Relaxed structures from a DFT study of Al substituting for Ru at the Σ3 (112)[1-10] symmetric tilt grain boundary in CsCl-type RuAl

They can include metastable forms and reference structures, such as a clean host or a free molecule. Learned potentials proposed many of the starting structures, and made any amorphous part.

A periodic cell (Al89Ru87), relaxed in r2SCAN with the first 24 atoms held:
176
Lattice="8.4373 5.1668 0 -8.4373 5.1668 0 0 0 27.0687" pbc="T T T"
Al 1.055 0.953 0
Ru -3.164 3.517 0
Ru 1.055 3.517 0
Ru 5.273 3.517 0
Al -3.164 6.119 0
Al 1.055 6.119 0
Al 5.273 6.119 0
Ru 1.055 8.684 0
Ru -5.273 5.135 1.256
Ru -1.054 5.135 1.256
Ru 3.164 5.135 1.256
Ru 7.382 5.135 1.256
Al -1.054 2.572 1.362
Al 3.164 2.572 1.362
Al -1.055 7.739 1.362
Al 3.164 7.739 1.362
Al -1.054 2.572 25.707
Al 3.164 2.572 25.707
Al -1.055 7.739 25.707
Al 3.164 7.739 25.707
Ru -5.273 5.135 25.813
Ru -1.054 5.135 25.813
Ru 3.164 5.135 25.813
Ru 7.382 5.135 25.813
Ru 1.053 1.688 2.456
Al -3.165 4.278 2.518
Al 1.053 4.277 2.514
Al 5.272 4.277 2.52
Ru -3.165 6.855 2.455
Ru 1.053 6.855 2.456
Ru 5.271 6.853 2.454
Al 1.053 9.444 2.514
Al -1.06 0.889 3.743
Ru -5.276 3.469 3.733
Ru -1.055 3.467 3.736
Ru 3.162 3.467 3.735
Al -5.274 6.058 3.746
Al -1.058 6.057 3.745
Al 3.165 6.056 3.743
Ru -1.054 8.633 3.735
Al -3.166 2.586 4.904
Al 1.056 2.593 4.922
Ru -7.386 5.183 4.924
Ru -3.165 5.186 4.934
Ru 1.056 5.183 4.924
Ru 5.273 5.179 4.935
Al -3.165 7.76 4.921
Al 1.053 7.759 4.922
Ru -1.055 1.767 6.162
Al 3.163 4.35 6.169
Al -5.284 4.354 6.163
Al -1.045 4.355 6.165
Ru -5.271 6.935 6.169
Ru -1.058 6.936 6.168
Ru 3.164 6.933 6.163
Al -1.054 9.517 6.17
Ru -3.164 3.469 7.328
Al 1.052 0.878 7.353
Ru 1.058 3.464 7.369
Ru 5.274 3.467 7.369
Al 1.056 6.045 7.354
Al 5.274 6.05 7.367
Al -3.163 6.058 7.384
Ru 1.053 8.631 7.368
Al 3.177 2.639 8.616
Al -1.081 2.653 8.6
Ru -5.278 5.219 8.597
Ru -1.05 5.218 8.6
Ru 3.166 5.216 8.601
Ru 7.381 5.216 8.602
Al -1.065 7.804 8.615
Al 3.193 7.821 8.601
Al -3.164 4.311 9.701
Ru 1.011 1.797 9.768
Al 5.274 4.334 9.794
Al 1.052 4.369 9.795
Ru 5.274 6.934 9.801
Ru 1.101 6.964 9.769
Al 1.06 9.536 9.795
Ru -3.164 6.883 9.904
Al -5.389 6.166 10.941
Al -0.936 6.166 10.941
Al -1.055 0.957 11.012
Al 3.168 6.124 11.011
Ru 3.15 3.537 11.072
Ru -5.216 3.593 11.119
Ru -1.11 3.595 11.118
Ru -1.038 8.704 11.072
Al -3.163 2.578 12.2
Al 1.028 2.669 12.16
Al 1.084 7.836 12.161
Al -3.163 7.955 12.197
Ru -7.383 5.269 12.288
Al -3.163 5.321 12.289
Ru 1.057 5.269 12.288
Ru 5.274 5.264 12.277
Ru -1.053 1.654 13.534
Al 3.158 4.223 13.533
Ru -5.24 6.794 13.471
Ru -1.088 6.793 13.471
Ru 3.161 6.822 13.534
Al -1.047 9.388 13.533
Al -5.311 4.195 13.613
Al -1.016 4.193 13.612
Ru -7.394 5.144 14.816
Ru -3.163 5.118 14.793
Ru 1.065 5.143 14.816
Ru 5.273 5.141 14.801
Al -3.163 2.542 14.918
Al 1.078 2.53 14.884
Al -3.164 7.683 14.899
Al 1.033 7.696 14.885
Al -1.061 0.851 16.047
Ru -5.296 3.425 16.014
Ru -1.031 3.424 16.014
Ru 3.172 3.44 15.982
Al -5.266 6.011 16.022
Al -1.061 6.011 16.022
Al 3.17 6.019 16.046
Ru -1.062 8.606 15.982
Ru 1.064 1.667 17.268
Al -3.163 4.249 17.251
Al 1.063 4.245 17.29
Al 5.275 4.244 17.279
Ru -3.164 6.837 17.273
Ru 1.045 6.833 17.268
Ru 5.273 6.835 17.285
Al 1.049 9.411 17.289
Al -1.05 2.556 18.461
Al 3.165 2.559 18.452
Ru -5.27 5.137 18.463
Ru -1.058 5.137 18.463
Ru 3.165 5.136 18.464
Ru 7.382 5.135 18.465
Al -1.057 7.726 18.451
Al 3.157 7.724 18.461
Al 1.055 0.813 19.703
Ru -3.165 3.401 19.694
Ru 1.055 3.397 19.705
Ru 5.272 3.398 19.699
Al -3.164 5.982 19.704
Al 1.054 5.98 19.703
Al 5.273 5.979 19.711
Ru 1.052 8.563 19.705
Ru -1.055 1.71 20.901
Al -5.274 4.295 20.897
Al -1.058 4.295 20.897
Al 3.164 4.296 20.897
Ru -5.275 6.877 20.9
Ru -1.054 6.877 20.899
Ru 3.163 6.877 20.901
Al -1.058 9.463 20.897
Al -3.165 2.549 22.144
Al 1.053 2.547 22.15
Ru -7.385 5.139 22.137
Ru -3.166 5.139 22.137
Ru 1.053 5.138 22.137
Ru 5.271 5.137 22.14
Al -3.165 7.715 22.146
Al 1.055 7.714 22.15
Al -1.057 0.859 23.324
Ru -5.274 3.438 23.331
Ru -1.057 3.437 23.33
Ru 3.163 3.437 23.33
Al -5.277 6.026 23.323
Al -1.057 6.026 23.323
Al 3.161 6.026 23.324
Ru -1.056 8.603 23.329
Ru 1.053 1.668 24.614
Al -3.165 4.257 24.552
Al 1.054 4.256 24.551
Al 5.272 4.256 24.553
Ru -3.166 6.835 24.613
Ru 1.052 6.835 24.614
Ru 5.271 6.836 24.613
Al 1.053 9.423 24.552

A periodic cell (Al89Ru87), relaxed in r2SCAN with the first 24 atoms held:
176
Lattice="8.4373 5.1668 0 -8.4373 5.1668 0 0 0 27.0687" pbc="T T T"
Al 1.055 0.953 0
Ru -3.164 3.517 0
Ru 1.055 3.517 0
Ru 5.273 3.517 0
Al -3.164 6.119 0
Al 1.055 6.119 0
Al 5.273 6.119 0
Ru 1.055 8.684 0
Ru -5.273 5.135 1.256
Ru -1.054 5.135 1.256
Ru 3.164 5.135 1.256
Ru 7.382 5.135 1.256
Al -1.054 2.572 1.362
Al 3.164 2.572 1.362
Al -1.055 7.739 1.362
Al 3.164 7.739 1.362
Al -1.054 2.572 25.707
Al 3.164 2.572 25.707
Al -1.055 7.739 25.707
Al 3.164 7.739 25.707
Ru -5.273 5.135 25.813
Ru -1.054 5.135 25.813
Ru 3.164 5.135 25.813
Ru 7.382 5.135 25.813
Ru 1.053 1.679 2.454
Al -3.166 4.267 2.513
Al 1.054 4.268 2.514
Al 5.272 4.267 2.515
Ru -3.165 6.846 2.454
Ru 1.053 6.846 2.454
Ru 5.271 6.845 2.454
Al 1.053 9.434 2.515
Al -1.057 0.875 3.743
Ru -5.275 3.453 3.735
Ru -1.057 3.451 3.729
Ru 3.162 3.453 3.735
Al -5.277 6.042 3.74
Al -1.056 6.042 3.743
Al 3.163 6.042 3.741
Ru -1.056 8.62 3.736
Al -3.162 2.571 4.916
Al 1.049 2.571 4.916
Ru -7.384 5.162 4.927
Ru -3.168 5.163 4.923
Ru 1.057 5.163 4.924
Ru 5.273 5.162 4.927
Al -3.166 7.739 4.918
Al 1.054 7.738 4.918
Al -1.055 4.314 6.141
Ru -1.056 1.732 6.167
Al -5.275 4.324 6.166
Al 3.165 4.324 6.165
Ru -5.279 6.906 6.16
Ru -1.056 6.905 6.163
Ru 3.167 6.906 6.16
Al -1.056 9.489 6.169
Al -3.174 6.02 7.35
Al 1.063 6.02 7.35
Al 1.051 0.848 7.364
Ru -3.161 3.434 7.358
Ru 1.053 3.433 7.359
Ru 5.275 3.436 7.363
Al 5.276 6.015 7.364
Ru 1.053 8.604 7.362
Ru -1.055 5.164 8.548
Al -1.053 2.586 8.607
Al 3.156 2.602 8.602
Ru -5.274 5.177 8.595
Ru 3.166 5.177 8.595
Ru 7.382 5.16 8.612
Al -1.053 7.762 8.612
Al 3.174 7.769 8.602
Ru 1.051 1.715 9.795
Al -3.143 4.308 9.777
Al 1.036 4.308 9.776
Al 5.278 4.295 9.794
Ru -3.17 6.894 9.778
Ru 1.063 6.893 9.777
Ru 5.279 6.883 9.795
Al 1.052 9.461 9.793
Al -1.052 6.02 10.899
Al -1.052 0.868 11.024
Ru -5.227 3.522 11.047
Ru 3.12 3.522 11.047
Al -5.269 6.087 11.015
Al 3.165 6.088 11.014
Ru -1.053 3.479 11.069
Ru -1.053 8.567 11.171
Al -3.274 7.8 12.117
Al 1.167 7.798 12.117
Al -3.159 2.599 12.175
Al 1.051 2.598 12.175
Ru -7.361 5.195 12.267
Ru -3.107 5.245 12.274
Ru 1.003 5.243 12.272
Ru 5.256 5.196 12.266
Ru -1.055 1.66 13.534
Al -1.053 4.123 13.534
Al -5.23 4.267 13.534
Al 3.126 4.267 13.534
Al -1.053 6.769 13.533
Ru -5.279 6.864 13.534
Ru 3.169 6.864 13.534
Al -1.054 9.501 13.533
Ru -7.363 5.201 14.8
Ru -3.108 5.249 14.793
Ru 5.255 5.2 14.8
Ru 1 5.251 14.791
Al -3.159 2.603 14.892
Al 1.051 2.604 14.892
Al -3.274 7.803 14.95
Al 1.167 7.804 14.949
Ru -1.053 8.572 15.896
Al -1.054 0.871 16.044
Ru -5.227 3.525 16.019
Ru -1.054 3.483 15.998
Ru 3.12 3.525 16.02
Al -5.27 6.091 16.054
Al 3.163 6.091 16.053
Al -1.054 6.024 16.168
Ru 1.05 1.719 17.272
Al -3.143 4.311 17.29
Al 1.036 4.312 17.289
Al 5.279 4.299 17.273
Ru -3.171 6.897 17.29
Ru 1.062 6.896 17.289
Ru 5.278 6.886 17.272
Al 1.053 9.465 17.274
Al -1.055 2.589 18.46
Al 3.155 2.604 18.466
Ru -5.273 5.18 18.473
Ru -1.054 5.167 18.519
Ru 3.166 5.18 18.472
Ru 7.383 5.163 18.456
Al -1.054 7.765 18.455
Al 3.173 7.772 18.466
Al 1.052 0.85 19.704
Ru -3.162 3.436 19.709
Ru 1.051 3.436 19.708
Ru 5.274 3.438 19.704
Al -3.173 6.021 19.718
Al 1.065 6.021 19.718
Al 5.277 6.017 19.704
Ru 1.052 8.605 19.705
Ru -1.054 1.734 20.901
Al -5.277 4.325 20.902
Al -1.057 4.316 20.927
Al 3.163 4.325 20.902
Ru -5.278 6.908 20.909
Ru -1.055 6.908 20.905
Ru 3.169 6.908 20.909
Al -1.056 9.491 20.9
Ru -7.385 5.163 22.142
Ru -3.169 5.164 22.146
Ru 1.055 5.164 22.144
Ru 5.272 5.162 22.141
Al -3.166 7.739 22.15
Al -3.161 2.572 22.152
Al 1.05 2.572 22.152
Al 1.055 7.739 22.15
Al -1.058 0.875 23.325
Ru -5.274 3.454 23.334
Ru -1.056 3.451 23.34
Ru 3.163 3.454 23.334
Al -5.278 6.043 23.328
Al -1.058 6.042 23.326
Al 3.162 6.043 23.328
Ru -1.056 8.62 23.333
Ru 1.052 1.679 24.616
Al -3.165 4.267 24.555
Al 1.054 4.267 24.554
Al 5.273 4.267 24.553
Ru -3.165 6.846 24.615
Ru 1.052 6.846 24.616
Ru 5.271 6.845 24.615
Al 1.054 9.434 24.553

A periodic cell (Al89Ru87), relaxed in r2SCAN with the first 24 atoms held:
176
Lattice="8.4373 5.1668 0 -8.4373 5.1668 0 0 0 27.0687" pbc="T T T"
Al 1.055 0.953 0
Ru -3.164 3.517 0
Ru 1.055 3.517 0
Ru 5.273 3.517 0
Al -3.164 6.119 0
Al 1.055 6.119 0
Al 5.273 6.119 0
Ru 1.055 8.684 0
Ru -5.273 5.135 1.256
Ru -1.054 5.135 1.256
Ru 3.164 5.135 1.256
Ru 7.382 5.135 1.256
Al -1.054 2.572 1.362
Al 3.164 2.572 1.362
Al -1.055 7.739 1.362
Al 3.164 7.739 1.362
Al -1.054 2.572 25.707
Al 3.164 2.572 25.707
Al -1.055 7.739 25.707
Al 3.164 7.739 25.707
Ru -5.273 5.135 25.813
Ru -1.054 5.135 25.813
Ru 3.164 5.135 25.813
Ru 7.382 5.135 25.813
Ru 1.052 1.673 2.455
Al -3.162 4.261 2.516
Al 1.05 4.261 2.514
Al 5.272 4.263 2.518
Ru -3.17 6.842 2.455
Ru 1.056 6.842 2.455
Ru 5.272 6.84 2.455
Al 1.053 9.429 2.517
Al -1.057 0.865 3.747
Ru -5.273 3.446 3.734
Ru -1.055 3.436 3.741
Ru 3.16 3.446 3.734
Al -5.279 6.034 3.745
Al -1.058 6.022 3.719
Al 3.166 6.035 3.745
Ru -1.056 8.611 3.74
Al -3.164 2.558 4.922
Al 1.052 2.557 4.923
Ru -3.166 5.15 4.927
Ru 1.055 5.149 4.925
Ru -7.387 5.151 4.932
Ru 5.275 5.151 4.933
Al -3.175 7.729 4.918
Al 1.064 7.729 4.918
Ru -1.055 6.88 6.116
Ru -1.055 1.716 6.173
Al -5.271 4.306 6.165
Al -1.054 4.3 6.168
Al 3.161 4.306 6.165
Ru -5.278 6.886 6.169
Ru 3.169 6.885 6.169
Al -1.054 9.473 6.189
Al 1.05 0.826 7.375
Ru -3.161 3.414 7.363
Ru 1.054 3.414 7.364
Ru 5.265 3.421 7.364
Al -3.141 6.011 7.356
Al 1.033 6.01 7.355
Al 5.279 5.994 7.377
Ru 1.064 8.587 7.365
Al -1.054 7.698 8.48
Al -1.054 2.565 8.614
Al 3.166 2.589 8.617
Ru -1.054 5.15 8.6
Ru -5.228 5.178 8.586
Ru 3.12 5.178 8.585
Al 3.165 7.756 8.616
Ru 7.383 5.094 8.696
Al 5.155 4.309 9.731
Al 1.175 9.475 9.732
Ru 1.058 1.694 9.799
Al -3.154 4.278 9.786
Al 1.047 4.278 9.786
Ru -3.107 6.91 9.829
Ru 0.999 6.912 9.827
Ru 5.272 6.86 9.8
Al -1.054 1.001 11.032
Al -1.052 5.947 11.029
Al -5.284 6.028 11.027
Al 3.176 6.027 11.026
Ru -5.254 3.456 11.08
Ru -1.054 3.477 11.086
Ru 3.147 3.456 11.08
Al -1.055 8.653 11.081
Al -3.155 2.532 12.185
Al 1.046 2.534 12.184
Ru -7.48 5.075 12.209
Ru 5.372 5.072 12.21
Al -3.288 7.663 12.233
Al 1.177 7.665 12.232
Ru -3.164 5.156 12.272
Ru 1.055 5.157 12.272
Al -5.301 4.223 13.527
Al 3.189 4.223 13.528
Ru -1.056 6.944 13.467
Ru -1.055 1.692 13.55
Al -1.054 4.284 13.553
Ru -5.332 6.807 13.553
Ru 3.219 6.806 13.553
Al -1.053 9.49 13.699
Ru -7.365 5.253 14.824
Ru -3.18 5.251 14.792
Ru 1.067 5.253 14.793
Ru 5.254 5.252 14.823
Al -3.15 2.652 14.902
Al 1.041 2.653 14.902
Al -3.177 7.818 14.91
Al 1.068 7.82 14.909
Ru -5.259 3.52 15.996
Ru -1.054 3.53 15.996
Ru 3.151 3.52 15.996
Al -1.056 6.095 16.018
Ru -1.054 8.66 16.035
Al -1.055 0.926 16.06
Al -5.273 6.102 16.081
Al 3.163 6.102 16.08
Ru 1.048 1.753 17.283
Al -3.161 4.329 17.282
Al 1.054 4.33 17.282
Al 5.267 4.332 17.274
Ru -3.159 6.914 17.279
Ru 1.048 6.914 17.278
Ru 5.278 6.919 17.283
Al 1.063 9.499 17.274
Al -1.056 2.63 18.465
Al 3.163 2.623 18.459
Ru -5.271 5.198 18.478
Ru -1.054 5.206 18.465
Ru 3.163 5.198 18.477
Ru 7.383 5.199 18.47
Al -1.056 7.788 18.481
Al 3.162 7.789 18.459
Al 1.054 0.87 19.71
Ru -3.167 3.455 19.706
Ru 1.054 3.455 19.706
Ru 5.269 3.456 19.704
Al -3.162 6.037 19.712
Al 1.054 6.037 19.712
Al 5.274 6.037 19.71
Ru 1.056 8.622 19.704
Ru -1.055 1.755 20.904
Al -5.275 4.34 20.907
Al -1.057 4.34 20.9
Al 3.162 4.339 20.907
Ru -5.274 6.922 20.903
Ru -1.054 6.92 20.91
Ru 3.164 6.922 20.904
Al -1.057 9.505 20.903
Ru -7.386 5.174 22.141
Ru -3.165 5.174 22.143
Ru 1.052 5.174 22.143
Ru 5.271 5.174 22.141
Al -3.165 7.75 22.149
Al 1.055 7.751 22.149
Al -3.164 2.583 22.151
Al 1.055 2.583 22.151
Al -1.058 0.884 23.326
Ru -5.274 3.462 23.335
Ru -1.055 3.461 23.333
Ru 3.164 3.461 23.335
Al -1.058 6.049 23.329
Al -5.276 6.051 23.325
Al 3.162 6.051 23.326
Ru -1.055 8.628 23.334
Ru 1.053 1.683 24.615
Al -3.164 4.273 24.554
Al 1.054 4.272 24.554
Al 5.273 4.273 24.553
Ru -3.166 6.851 24.616
Ru 1.053 6.851 24.615
Ru 5.272 6.85 24.616
Al 1.054 9.439 24.553

A slab (Al89Ru87, net moment 5.5 μB), relaxed in r2SCAN with the first 24 atoms held:
176
Lattice="8.4373 5.1668 0 -8.4373 5.1668 0 0 0 38.54" pbc="T T F"
Al -1.054 2.571 17.3
Al 3.165 2.571 17.3
Al -1.054 7.738 17.3
Al 3.165 7.738 17.3
Ru -5.272 5.135 17.399
Ru -1.054 5.135 17.399
Ru 3.165 5.136 17.399
Ru 7.383 5.135 17.399
Al 1.055 0.956 18.665
Ru -3.163 3.521 18.657
Ru 1.055 3.522 18.657
Ru 5.274 3.521 18.657
Al -3.163 6.123 18.665
Al 1.055 6.123 18.665
Al 5.274 6.123 18.665
Ru 1.055 8.688 18.657
Ru -5.272 5.139 19.915
Ru -1.054 5.139 19.915
Ru 3.165 5.139 19.915
Ru 7.383 5.139 19.915
Al -1.054 2.576 20.02
Al 3.165 2.576 20.02
Al -1.054 7.743 20.02
Al 3.165 7.743 20.02
Al 1.01 2.396 6.474
Ru -3.162 5.279 6.451
Al 1.098 7.561 6.475
Al -3.164 2.797 6.585
Ru -7.403 5.021 6.578
Ru 1.08 5.021 6.577
Al -3.164 7.824 6.594
Ru -5.322 3.516 7.538
Ru -1.008 3.515 7.538
Ru 3.086 3.496 7.544
Ru -0.977 8.665 7.545
Al -1.079 0.933 7.663
Al -5.227 6.079 7.66
Al -1.095 6.079 7.66
Al 3.19 6.101 7.664
Al 5.274 4.336 8.794
Al -3.163 4.366 8.841
Ru 5.274 6.922 8.823
Ru 1.06 1.683 8.863
Ru -3.162 6.943 8.902
Ru 1.052 6.85 8.863
Al 1.042 4.271 8.954
Al 1.067 9.438 8.955
Al -1.041 2.605 10.024
Al 3.152 2.611 10.036
Ru 3.186 5.179 10.042
Ru 7.36 5.181 10.043
Al -1.039 7.778 10.036
Al 3.153 7.771 10.026
Ru -5.266 5.181 10.08
Ru -1.061 5.182 10.08
Al 1.042 0.842 11.295
Ru -3.164 3.447 11.269
Ru 1.052 3.421 11.307
Ru 5.274 3.453 11.259
Al -3.163 6.032 11.307
Al 1.069 6.009 11.295
Al 5.273 6.029 11.286
Ru 1.057 8.588 11.306
Ru -1.06 1.732 12.48
Al -5.269 4.312 12.501
Al -1.059 4.313 12.502
Al 3.17 4.319 12.483
Ru -5.279 6.897 12.482
Ru -1.048 6.897 12.483
Ru 3.169 6.899 12.481
Al -1.06 9.486 12.484
Al -3.164 2.575 13.726
Al 1.05 2.563 13.744
Ru -7.386 5.155 13.729
Ru -3.165 5.162 13.728
Ru 1.057 5.154 13.729
Ru 5.273 5.16 13.726
Al -3.163 7.739 13.719
Al 1.059 7.73 13.744
Al -1.056 0.874 14.909
Ru -5.274 3.449 14.926
Ru -1.054 3.449 14.927
Ru 3.166 3.449 14.917
Al -5.276 6.04 14.91
Al -1.055 6.04 14.909
Al 3.163 6.04 14.909
Ru -1.056 8.617 14.917
Al -3.165 4.267 16.14
Al 1.057 4.267 16.141
Al 5.273 4.265 16.14
Al 1.053 9.434 16.141
Ru 1.054 1.68 16.207
Ru -3.165 6.844 16.199
Ru 1.053 6.847 16.207
Ru 5.272 6.847 16.204
Ru 1.054 1.69 21.118
Ru -3.164 6.856 21.118
Ru 1.054 6.857 21.119
Ru 5.272 6.856 21.118
Al -3.164 4.276 21.175
Al 1.055 4.277 21.178
Al 5.273 4.277 21.177
Al 1.054 9.444 21.177
Al -1.056 0.878 22.401
Ru -5.273 3.457 22.394
Ru -1.055 3.457 22.393
Ru 3.163 3.458 22.397
Al -5.276 6.045 22.401
Al -1.055 6.044 22.401
Al 3.163 6.044 22.401
Ru -1.054 8.625 22.396
Al -3.163 2.582 23.589
Al 1.053 2.585 23.592
Ru -7.384 5.173 23.596
Ru -3.165 5.17 23.59
Ru 1.056 5.173 23.596
Ru 5.273 5.171 23.596
Al -3.164 7.748 23.59
Al 1.057 7.751 23.592
Ru -1.055 1.734 24.827
Al -5.273 4.317 24.818
Al -1.054 4.317 24.816
Al 3.163 4.32 24.829
Ru -5.276 6.904 24.824
Ru -1.05 6.904 24.824
Ru 3.167 6.902 24.826
Al -1.053 9.487 24.829
Al 1.052 0.863 26.037
Ru -3.163 3.442 26.044
Ru 1.052 3.444 26.049
Ru 5.274 3.441 26.043
Al -3.163 6.026 26.016
Al 1.06 6.031 26.037
Al 5.274 6.024 26.034
Ru 1.058 8.611 26.049
Ru -5.269 5.169 27.239
Ru -1.056 5.169 27.238
Al -1.056 2.59 27.259
Al 3.155 2.593 27.254
Ru 3.161 5.169 27.267
Ru 7.388 5.169 27.267
Al -1.043 7.76 27.254
Al 3.168 7.757 27.258
Ru -3.163 6.909 28.44
Ru 1.046 1.739 28.476
Al -3.162 4.333 28.496
Al 1.046 4.337 28.513
Al 5.275 4.322 28.485
Ru 1.066 6.906 28.476
Ru 5.274 6.902 28.468
Al 1.067 9.504 28.512
Al -5.265 6.028 29.606
Al -1.06 6.029 29.605
Al -1.051 0.863 29.681
Ru -5.254 3.462 29.684
Ru -1.071 3.463 29.685
Ru 3.15 3.451 29.689
Al 3.162 6.028 29.681
Ru -1.039 8.619 29.688
Al -3.162 7.833 30.849
Al -3.162 2.65 30.87
Al 1.037 2.691 30.888
Ru 5.273 5.189 30.946
Al 1.075 7.858 30.888
Ru -7.315 5.276 31.022
Ru -3.164 5.313 30.992
Ru 0.986 5.277 31.023
Al 3.13 4.27 32.043
Ru -5.274 6.803 31.984
Ru -1.054 6.8 31.983
Al -1.022 9.434 32.043
Ru -1.025 1.669 32.084
Al -5.207 4.186 32.078
Al -1.122 4.184 32.081
Ru 3.138 6.838 32.083
Al 5.276 6.412 33.145

A slab (Al89Ru87, net moment 6.4 μB), relaxed in r2SCAN with the first 24 atoms held:
176
Lattice="8.4373 5.1668 0 -8.4373 5.1668 0 0 0 38.54" pbc="T T F"
Al -1.054 2.571 17.3
Al 3.165 2.571 17.3
Al -1.054 7.738 17.3
Al 3.165 7.738 17.3
Ru -5.272 5.135 17.399
Ru -1.054 5.135 17.399
Ru 3.165 5.136 17.399
Ru 7.383 5.135 17.399
Al 1.055 0.956 18.665
Ru -3.163 3.521 18.657
Ru 1.055 3.522 18.657
Ru 5.274 3.521 18.657
Al -3.163 6.123 18.665
Al 1.055 6.123 18.665
Al 5.274 6.123 18.665
Ru 1.055 8.688 18.657
Ru -5.272 5.139 19.915
Ru -1.054 5.139 19.915
Ru 3.165 5.139 19.915
Ru 7.383 5.139 19.915
Al -1.054 2.576 20.02
Al 3.165 2.576 20.02
Al -1.054 7.743 20.02
Al 3.165 7.743 20.02
Al 1.079 2.502 6.507
Al -3.163 2.618 6.522
Al 5.274 4.972 6.505
Ru -7.363 5.105 6.513
Ru -3.163 5.11 6.509
Ru 1.042 5.105 6.513
Al -3.162 7.57 6.504
Al 1.031 7.669 6.507
Ru -5.299 3.546 7.536
Ru -1.028 3.546 7.535
Ru 3.212 3.587 7.478
Ru -1.101 8.755 7.48
Al -5.263 6.114 7.643
Al -1.061 6.113 7.64
Al -0.973 0.975 7.661
Al 3.087 6.143 7.663
Ru 5.275 6.839 8.791
Ru 1.084 1.746 8.887
Al -3.162 4.296 8.88
Al 1.065 4.319 8.887
Ru -3.163 6.894 8.87
Ru 1.027 6.912 8.886
Al 1.047 9.487 8.887
Al 5.274 4.242 9.009
Al -1.058 2.615 10.012
Al 3.18 2.627 10.025
Ru 3.169 5.196 10.05
Al -1.068 7.794 10.027
Al 3.171 7.782 10.012
Ru -5.272 5.182 10.068
Ru -1.053 5.183 10.067
Ru 7.38 5.196 10.05
Al 1.052 0.847 11.301
Ru -3.163 3.428 11.277
Ru 1.052 3.429 11.282
Ru 5.274 3.425 11.333
Al -3.161 6.014 11.293
Al 1.059 6.013 11.301
Al 5.275 6.016 11.292
Ru 1.059 8.596 11.281
Ru -1.057 1.735 12.478
Al -5.274 4.314 12.493
Al -1.054 4.315 12.492
Al 3.156 4.324 12.486
Ru -5.275 6.898 12.476
Ru -1.05 6.9 12.479
Ru 3.169 6.901 12.477
Al -1.046 9.492 12.486
Al -3.163 2.568 13.734
Al 1.052 2.567 13.732
Ru -7.383 5.158 13.732
Ru -3.164 5.155 13.72
Ru 1.054 5.157 13.732
Ru 5.273 5.158 13.73
Al 1.059 7.734 13.731
Al -3.163 7.726 13.756
Al -1.057 0.877 14.908
Ru -5.276 3.45 14.923
Ru -1.052 3.451 14.923
Ru 3.162 3.451 14.919
Al -5.273 6.041 14.907
Al -1.058 6.042 14.908
Al 3.164 6.043 14.907
Ru -1.051 8.619 14.919
Al -3.165 4.265 16.137
Al 1.055 4.266 16.143
Al 5.273 4.265 16.141
Al 1.054 9.434 16.143
Ru 1.053 1.68 16.205
Ru -3.165 6.842 16.206
Ru 1.054 6.847 16.205
Ru 5.272 6.846 16.206
Ru 1.054 1.69 21.119
Ru -3.165 6.856 21.119
Ru 1.054 6.856 21.119
Ru 5.272 6.857 21.119
Al -3.164 4.277 21.177
Al 1.055 4.277 21.177
Al 5.273 4.277 21.177
Al 1.054 9.444 21.177
Al -1.056 0.877 22.4
Ru -5.273 3.458 22.395
Ru -1.055 3.458 22.395
Ru 3.164 3.458 22.395
Al -5.275 6.044 22.4
Al -1.056 6.044 22.4
Al 3.163 6.044 22.4
Ru -1.055 8.625 22.395
Al -3.164 2.584 23.592
Al 1.055 2.584 23.592
Ru -7.383 5.173 23.595
Ru -3.164 5.173 23.595
Ru 1.054 5.173 23.595
Ru 5.273 5.173 23.595
Al -3.164 7.751 23.592
Al 1.055 7.751 23.592
Ru -1.054 1.736 24.823
Al -5.273 4.319 24.824
Al -1.054 4.319 24.824
Al 3.164 4.319 24.824
Ru -5.272 6.902 24.824
Ru -1.054 6.902 24.824
Ru 3.165 6.902 24.823
Al -1.054 9.486 24.824
Al 1.056 0.862 26.032
Ru -3.163 3.444 26.049
Ru 1.056 3.444 26.049
Ru 5.274 3.444 26.049
Al -3.163 6.028 26.032
Al 1.056 6.028 26.032
Al 5.275 6.028 26.032
Ru 1.056 8.611 26.049
Al -1.053 2.59 27.25
Al 3.165 2.59 27.25
Ru -5.272 5.168 27.255
Ru -1.053 5.168 27.254
Ru 3.165 5.168 27.255
Ru 7.384 5.168 27.254
Al -1.053 7.757 27.251
Al 3.165 7.757 27.25
Ru 1.056 1.743 28.466
Al -3.162 4.339 28.51
Al 1.056 4.339 28.51
Al 5.276 4.339 28.51
Ru -3.163 6.91 28.466
Ru 1.056 6.91 28.466
Ru 5.274 6.91 28.466
Al 1.056 9.506 28.51
Al -1.054 0.86 29.637
Al -5.272 6.028 29.639
Al -1.054 6.026 29.637
Al 3.165 6.028 29.639
Ru -5.272 3.456 29.676
Ru -1.053 3.454 29.677
Ru 3.165 3.455 29.677
Ru -1.053 8.62 29.677
Al -3.164 2.676 30.885
Al 1.057 2.676 30.885
Al -3.163 7.843 30.885
Al 1.058 7.843 30.885
Ru -7.383 5.277 31.016
Ru -3.164 5.278 31.016
Ru 1.053 5.277 31.016
Ru 5.274 5.277 31.016
Ru -1.053 1.644 32.008
Al -5.274 4.208 32.041
Al -1.056 4.206 32.042
Al 3.163 4.208 32.041
Ru -5.272 6.812 32.01
Ru -1.053 6.811 32.008
Ru 3.166 6.813 32.011
Al -1.055 9.373 32.042
